Relaxed structures from a DFT study of ZrCpCl adsorbed on Si-terminated ZrSi2(021) (axes c < a < b)

They can include metastable forms and reference structures, such as a clean host or a free molecule. Learned potentials proposed many of the starting structures, and made any amorphous part.

A slab (C5ClH5Si36Zr19), relaxed in rev-vdW-DF2 with the first 30 atoms held:
66
Lattice="9.9472 0 0 -3.7619 9.2084 0 0 0 27.5" pbc="T T F"
Si 2.498 0.55 6
Si 4.559 3.619 6
Si 6.621 6.689 6
Si 7.399 1.712 6.352
Si -0.487 4.781 6.352
Si 1.575 7.851 6.352
Zr 9.669 0.187 7.045
Zr 1.783 3.256 7.045
Zr 3.845 6.326 7.045
Zr 4.782 1.242 7.301
Zr 6.844 4.311 7.301
Zr -1.041 7.381 7.301
Si -0.833 2.787 7.993
Si 1.229 5.856 7.993
Si 3.291 8.926 7.993
Si 2.007 0.879 8.345
Si 4.068 3.949 8.345
Si 6.13 7.018 8.345
Si 5.917 2.707 9.291
Si -1.969 5.777 9.291
Si 0.093 8.846 9.291
Si 8.756 0.8 9.642
Si 0.871 3.869 9.642
Si 2.932 6.939 9.642
Zr 3.141 2.345 10.335
Zr 5.202 5.414 10.335
Zr -2.683 8.484 10.335
Zr 6.14 0.33 10.591
Zr 8.202 3.4 10.591
Zr 0.316 6.469 10.591
Si 0.503 1.882 11.283
Si 2.572 4.951 11.268
Si 4.632 8.021 11.309
Si -2.474 6.116 11.648
Si -0.392 9.184 11.643
Si 5.411 3.037 11.658
Si 7.236 1.807 12.6
Si -0.654 4.891 12.585
Si 1.458 7.946 12.564
Si 2.244 2.911 12.99
Si 4.323 6.033 13.01
Si -3.555 9.101 13.009
Zr 4.57 1.357 13.646
Zr 6.625 4.458 13.628
Zr -1.232 7.537 13.583
Zr 1.665 5.556 13.824
Zr -0.394 2.501 13.869
Zr 3.74 8.633 13.962
Si 3.891 3.975 14.469
Si 6.163 7.081 14.468
Si 1.832 1.001 14.55
Si 7.016 2.01 14.924
Si -0.846 5.059 14.92
Si 1.157 8.059 14.894
Zr 4.365 6.101 16.105
Cl 3.847 8.49 16.664
H 6.943 4.343 16.848
H 4.583 3.098 17.247
C 6.079 4.758 17.364
C 4.838 4.102 17.577
C 6.014 6.039 17.976
H 6.805 6.787 17.974
C 4.001 4.98 18.318
H 2.979 4.774 18.631
C 4.735 6.17 18.578
H 4.37 7.039 19.118

A slab (C5ClH5Si36Zr19), relaxed in rev-vdW-DF2 with the first 30 atoms held:
66
Lattice="9.9472 0 0 -3.7619 9.2084 0 0 0 27.5" pbc="T T F"
Si 2.498 0.55 6
Si 4.559 3.619 6
Si 6.621 6.689 6
Si 7.399 1.712 6.352
Si -0.487 4.781 6.352
Si 1.575 7.851 6.352
Zr 9.669 0.187 7.045
Zr 1.783 3.256 7.045
Zr 3.845 6.326 7.045
Zr 4.782 1.242 7.301
Zr 6.844 4.311 7.301
Zr -1.041 7.381 7.301
Si -0.833 2.787 7.993
Si 1.229 5.856 7.993
Si 3.291 8.926 7.993
Si 2.007 0.879 8.345
Si 4.068 3.949 8.345
Si 6.13 7.018 8.345
Si 5.917 2.707 9.291
Si -1.969 5.777 9.291
Si 0.093 8.846 9.291
Si 8.756 0.8 9.642
Si 0.871 3.869 9.642
Si 2.932 6.939 9.642
Zr 3.141 2.345 10.335
Zr 5.202 5.414 10.335
Zr -2.683 8.484 10.335
Zr 6.14 0.33 10.591
Zr 8.202 3.4 10.591
Zr 0.316 6.469 10.591
Si 0.512 1.885 11.268
Si 2.572 4.962 11.283
Si 4.635 8.026 11.31
Si 5.42 3.029 11.643
Si -2.475 6.116 11.647
Si -0.403 9.19 11.657
Si 7.266 1.784 12.564
Si -0.651 4.895 12.584
Si 1.424 7.965 12.603
Si 2.277 2.962 12.988
Si 4.303 5.989 13.011
Si -3.589 9.063 13.01
Zr 4.595 1.395 13.645
Zr 6.628 4.43 13.585
Zr -1.262 7.528 13.625
Zr -0.39 2.497 13.823
Zr 1.659 5.557 13.869
Zr 3.728 8.619 13.965
Si 1.915 1.034 14.465
Si 3.889 4.063 14.55
Si 6.087 6.968 14.475
Si 7.047 2.019 14.894
Si -0.879 5.01 14.918
Si 1.145 8.089 14.928
Zr -3.641 9.019 16.105
Cl 3.903 8.574 16.666
H -1.277 7.048 16.984
H 3.112 0.459 17.116
C -1.879 7.828 17.446
C 2.211 0 17.515
C -3.119 7.638 18.114
C 1.172 0.664 18.22
H 6.296 6.695 18.213
H 1.125 1.732 18.426
C -3.553 8.9 18.601
H 5.473 9.09 19.144

A slab (C5ClH5Si36Zr19), relaxed in rev-vdW-DF2 with the first 30 atoms held:
66
Lattice="9.9472 0 0 -3.7619 9.2084 0 0 0 27.5" pbc="T T F"
Si 2.498 0.55 6
Si 4.559 3.619 6
Si 6.621 6.689 6
Si 7.399 1.712 6.352
Si -0.487 4.781 6.352
Si 1.575 7.851 6.352
Zr 9.669 0.187 7.045
Zr 1.783 3.256 7.045
Zr 3.845 6.326 7.045
Zr 4.782 1.242 7.301
Zr 6.844 4.311 7.301
Zr -1.041 7.381 7.301
Si -0.833 2.787 7.993
Si 1.229 5.856 7.993
Si 3.291 8.926 7.993
Si 2.007 0.879 8.345
Si 4.068 3.949 8.345
Si 6.13 7.018 8.345
Si 5.917 2.707 9.291
Si -1.969 5.777 9.291
Si 0.093 8.846 9.291
Si 8.756 0.8 9.642
Si 0.871 3.869 9.642
Si 2.932 6.939 9.642
Zr 3.141 2.345 10.335
Zr 5.202 5.414 10.335
Zr -2.683 8.484 10.335
Zr 6.14 0.33 10.591
Zr 8.202 3.4 10.591
Zr 0.316 6.469 10.591
Si 0.509 1.882 11.31
Si 2.565 4.951 11.283
Si 4.634 8.021 11.268
Si 5.431 3.045 11.643
Si -0.412 9.186 11.647
Si -2.475 6.106 11.657
Si 7.282 1.807 12.564
Si -0.65 4.878 12.603
Si 1.408 7.96 12.584
Si 2.268 2.961 13.011
Si 4.304 5.981 12.988
Si -3.563 9.104 13.009
Zr 4.591 1.398 13.585
Zr 6.631 4.427 13.645
Zr -1.261 7.53 13.625
Zr 3.726 8.625 13.823
Zr 1.668 5.571 13.869
Zr -0.384 2.499 13.964
Si 2.036 0.939 14.474
Si 3.894 4.072 14.55
Si 5.952 7.045 14.465
Si 6.981 1.921 14.894
Si -0.87 5.09 14.928
Si 1.214 8.128 14.918
Zr -3.543 9.17 16.103
Cl -0.275 2.356 16.664
H -0.825 7.73 16.983
H 6.936 6.157 17.115
C -1.775 7.992 17.445
C -2.928 7.165 17.514
C 1.692 0.003 18.113
H 2.363 0.854 18.212
C 6.01 7.875 18.218
H 5.004 7.514 18.424
C -3.402 9.135 18.599
H -0.167 0.707 19.141

A slab (C5ClH5Si36Zr19), relaxed in rev-vdW-DF2 with the first 30 atoms held:
66
Lattice="9.9472 0 0 -3.7619 9.2084 0 0 0 27.5" pbc="T T F"
Si 2.498 0.55 6
Si 4.559 3.619 6
Si 6.621 6.689 6
Si 7.399 1.712 6.352
Si -0.487 4.781 6.352
Si 1.575 7.851 6.352
Zr 9.669 0.187 7.045
Zr 1.783 3.256 7.045
Zr 3.845 6.326 7.045
Zr 4.782 1.242 7.301
Zr 6.844 4.311 7.301
Zr -1.041 7.381 7.301
Si -0.833 2.787 7.993
Si 1.229 5.856 7.993
Si 3.291 8.926 7.993
Si 2.007 0.879 8.345
Si 4.068 3.949 8.345
Si 6.13 7.018 8.345
Si 5.917 2.707 9.291
Si -1.969 5.777 9.291
Si 0.093 8.846 9.291
Si 8.756 0.8 9.642
Si 0.871 3.869 9.642
Si 2.932 6.939 9.642
Zr 3.141 2.345 10.335
Zr 5.202 5.414 10.335
Zr -2.683 8.484 10.335
Zr 6.14 0.33 10.591
Zr 8.202 3.4 10.591
Zr 0.316 6.469 10.591
Si 0.518 1.881 11.277
Si 2.574 4.946 11.27
Si 4.632 8.025 11.269
Si -2.491 6.116 11.649
Si 3.349 0.003 11.69
Si 5.383 3.045 11.682
Si 7.233 1.828 12.576
Si -0.659 4.89 12.581
Si 1.379 7.987 12.662
Si 4.314 6.045 12.94
Si 2.282 2.932 13.049
Si -3.579 9.062 12.977
Zr 6.618 4.475 13.629
Zr -1.288 7.503 13.619
Zr 4.587 1.431 13.753
Zr -0.397 2.502 13.821
Zr 1.675 5.555 13.832
Zr 3.724 8.627 13.868
Si 1.76 0.936 14.493
Si 3.922 4.186 14.493
Si 5.936 7.136 14.495
Si 7.089 1.958 14.912
Si -0.847 5.021 14.918
Si 1.185 8.011 15.061
Zr 3.075 0.021 16.554
Cl 4.428 2.002 16.758
H -2.324 6.534 17.129
H 6.278 8.82 17.591
C -1.96 7.379 17.708
C -2.672 8.584 17.955
H 0.083 6.71 18.336
C -0.692 7.473 18.343
C 1.914 0.208 18.765
C -0.629 8.732 19.006
H 1.665 1.208 19.113
H 0.217 9.114 19.573

A slab (C5ClH5Si36Zr19), relaxed in rev-vdW-DF2 with the first 30 atoms held:
66
Lattice="9.9472 0 0 -3.7619 9.2084 0 0 0 27.5" pbc="T T F"
Si 2.498 0.55 6
Si 4.559 3.619 6
Si 6.621 6.689 6
Si 7.399 1.712 6.352
Si -0.487 4.781 6.352
Si 1.575 7.851 6.352
Zr 9.669 0.187 7.045
Zr 1.783 3.256 7.045
Zr 3.845 6.326 7.045
Zr 4.782 1.242 7.301
Zr 6.844 4.311 7.301
Zr -1.041 7.381 7.301
Si -0.833 2.787 7.993
Si 1.229 5.856 7.993
Si 3.291 8.926 7.993
Si 2.007 0.879 8.345
Si 4.068 3.949 8.345
Si 6.13 7.018 8.345
Si 5.917 2.707 9.291
Si -1.969 5.777 9.291
Si 0.093 8.846 9.291
Si 8.756 0.8 9.642
Si 0.871 3.869 9.642
Si 2.932 6.939 9.642
Zr 3.141 2.345 10.335
Zr 5.202 5.414 10.335
Zr -2.683 8.484 10.335
Zr 6.14 0.33 10.591
Zr 8.202 3.4 10.591
Zr 0.316 6.469 10.591
Si 0.51 1.892 11.284
Si 2.573 4.956 11.31
Si 4.636 8.024 11.268
Si 5.41 3.046 11.647
Si -0.403 9.168 11.644
Si -2.465 6.121 11.656
Si 7.234 1.826 12.584
Si -0.639 4.896 12.603
Si 1.443 7.923 12.565
Si 2.241 2.92 13.012
Si 4.296 5.994 13.01
Si -3.547 9.101 12.988
Zr 4.566 1.361 13.585
Zr 6.623 4.459 13.624
Zr -1.229 7.534 13.645
Zr 3.734 8.637 13.824
Zr -0.403 2.488 13.868
Zr 1.665 5.549 13.964
Si 1.827 0.994 14.549
Si 4.025 3.9 14.476
Si 6.038 7.172 14.464
Si 7.007 1.942 14.918
Si -0.918 5.018 14.928
Si 1.223 8.158 14.895
Zr 4.239 5.956 16.103
Cl 1.837 5.503 16.664
H 6.523 3.922 17.032
H 7.255 6.517 17.088
C 5.955 4.738 17.475
C 6.338 6.106 17.502
C 4.712 4.618 18.152
C 5.329 6.832 18.19
H 4.141 3.701 18.28
H 5.326 7.906 18.363
C 4.329 5.91 18.601
H 3.417 6.154 19.138
